Relaxed structures: CdS0.4375Se0.5625/In0.125Ga0.875Sb on InAs(110)

Each layer is strained to the substrate's lattice, and an alloy is one quasirandom cell.

Bulk CdS0.4375Se0.5625, strained in its (110) plane (16 Cd, 7 S and 9 Se atoms), relaxed in r2SCAN+rVV10:
32
Lattice="8.6069 0 0 0 12.172 0 0 0 8.3704" pbc="T T T"
S 2.143 4.599 1.08
Se 6.462 4.607 1.077
Cd 0.065 6.087 1.107
Cd 4.236 6.073 1.112
S 2.14 10.651 1.083
S 6.469 10.652 1.088
Cd 4.305 12.026 1.059
Cd 0.001 12.079 1.106
S 0.024 1.495 3.114
Se 4.284 1.513 3.117
Cd 6.521 2.938 3.135
Cd 2.09 3.007 3.078
S 0.02 7.67 3.114
S 4.282 7.668 3.114
Cd 6.454 9.041 3.079
Cd 2.152 9.11 3.133
Se 2.144 4.597 5.204
Se 6.463 4.6 5.2
Cd 4.302 6.145 5.163
Cd 0.001 6.158 5.169
S 2.137 10.642 5.192
Se 6.468 10.653 5.195
Cd 4.236 12.097 5.222
Cd 0.067 12.151 5.17
Se 0.023 1.498 7.346
Se 4.28 1.501 7.348
Cd 6.456 3.021 7.326
Se 0.022 7.659 7.346
Se 4.281 7.657 7.346
Cd 2.146 9.239 7.325
Cd 2.15 3.092 7.39
Cd 6.459 9.169 7.387

A superlattice of the two layers (32 Cd, 28 Ga, 4 In, 14 S, 32 Sb and 18 Se atoms), relaxed in r2SCAN:
128
Lattice="8.6069 0 0 0 12.172 0 0 0 34.309" pbc="T T T"
Cd 4.324 11.883 0.92
Se 6.46 4.433 0.992
Cd 0.047 6.015 1.007
Cd 4.253 5.999 1.03
S 6.472 10.417 0.978
S 2.143 10.452 0.973
Cd 8.595 11.93 1.022
S 2.143 4.504 1.143
Cd 6.518 2.702 3.042
Cd 6.455 8.824 3.022
S 0.027 1.27 3.106
Se 4.281 1.274 3.077
Cd 2.093 2.778 3.054
S 0.019 7.473 3.122
S 4.286 7.475 3.133
Cd 2.153 8.9 3.068
Se 6.464 4.375 5.111
S 2.141 10.431 5.135
Se 6.468 10.448 5.13
Se 2.147 4.382 5.169
Cd 0.001 5.94 5.164
Cd 4.306 5.926 5.16
Cd 0.069 11.938 5.164
Cd 4.237 11.895 5.211
Se 0.021 1.294 7.322
Se 4.286 1.287 7.343
Cd 6.455 2.822 7.261
Cd 2.155 2.88 7.349
Se 0.02 7.443 7.338
Se 4.285 7.441 7.334
Cd 2.149 9.021 7.27
Cd 6.459 8.961 7.321
S 2.144 4.387 9.408
Se 6.462 4.384 9.405
S 2.143 10.436 9.402
S 6.466 10.436 9.402
Cd 4.306 11.824 9.441
Cd 0 11.861 9.438
Cd 0.062 5.874 9.481
Cd 4.24 5.86 9.474
Cd 2.091 2.772 11.383
Cd 6.458 8.827 11.388
S 0.023 1.264 11.452
Se 4.283 1.275 11.532
Cd 6.52 2.71 11.461
S 0.021 7.453 11.497
S 4.284 7.46 11.473
Cd 2.151 8.899 11.45
Se 2.145 4.402 13.471
Se 6.462 4.392 13.513
Cd 4.308 5.913 13.506
S 2.14 10.411 13.527
Se 6.469 10.418 13.517
Cd 0.064 11.907 13.507
Cd 8.604 5.939 13.564
Cd 4.242 11.86 13.66
Se 0.008 1.444 15.557
Cd 2.172 2.998 15.723
Se 4.29 7.419 15.727
Cd 2.168 9.062 15.709
Se 4.294 1.353 15.77
Cd 6.434 2.983 15.767
Se 0.011 7.462 15.773
Cd 6.437 9.008 15.765
In 0.007 0.175 17.879
Ga 4.297 0.153 17.942
Sb 2.151 4.707 17.888
Sb 6.454 4.716 17.921
Ga 0.006 6.217 17.928
Ga 4.296 6.214 17.905
Sb 2.238 10.735 17.9
Sb 6.368 10.756 17.889
Sb 4.311 7.81 20.035
Sb 8.598 7.833 20.037
Sb 4.303 1.739 20.074
Sb 8.604 1.819 20.127
Ga 2.171 3.302 20.102
Ga 6.432 3.304 20.139
Ga 2.165 9.335 20.12
Ga 6.442 9.342 20.083
Ga 4.318 0.183 22.229
Ga 8.585 0.186 22.205
Sb 2.159 4.877 22.193
Ga 4.319 6.342 22.222
Ga 8.581 6.339 22.227
Sb 6.436 4.797 22.306
Sb 2.149 10.85 22.291
Sb 6.452 10.812 22.267
Sb 8.515 1.715 24.34
Sb 4.384 1.637 24.437
Sb 0 7.816 24.438
Sb 4.299 7.792 24.43
In 2.166 3.288 24.463
Ga 6.43 3.277 24.469
Ga 2.165 9.332 24.47
Ga 6.438 9.325 24.47
Ga 4.316 0.189 26.641
Ga 4.316 6.323 26.644
Ga 8.589 6.329 26.636
In 8.596 0.215 26.665
Sb 6.454 4.77 26.664
Sb 2.233 10.774 26.682
Sb 6.373 10.754 26.692
Sb 2.147 4.843 26.765
Sb 4.304 1.736 28.795
Sb 4.32 7.791 28.845
Sb 8.591 7.832 28.808
Sb -0.001 1.822 28.932
Ga 2.175 3.299 28.906
Ga 6.432 3.301 28.878
Ga 2.171 9.314 28.892
Ga 6.437 9.326 28.9
Ga 4.311 0.223 30.956
Ga 8.601 0.222 31.02
Sb 2.162 4.861 31.027
Ga 4.323 6.343 31.033
Ga 8.592 6.337 30.975
Sb 6.448 4.785 31.072
Sb 2.154 10.869 31.053
Sb 6.454 10.854 31.054
Sb 4.385 1.58 33.192
Ga 6.461 3.16 33.177
Sb 0.009 7.773 33.177
Sb 4.3 7.789 33.218
Ga 2.147 9.3 33.214
Ga 6.465 9.283 33.218
Sb 8.528 1.576 33.255
In 2.15 3.203 33.269
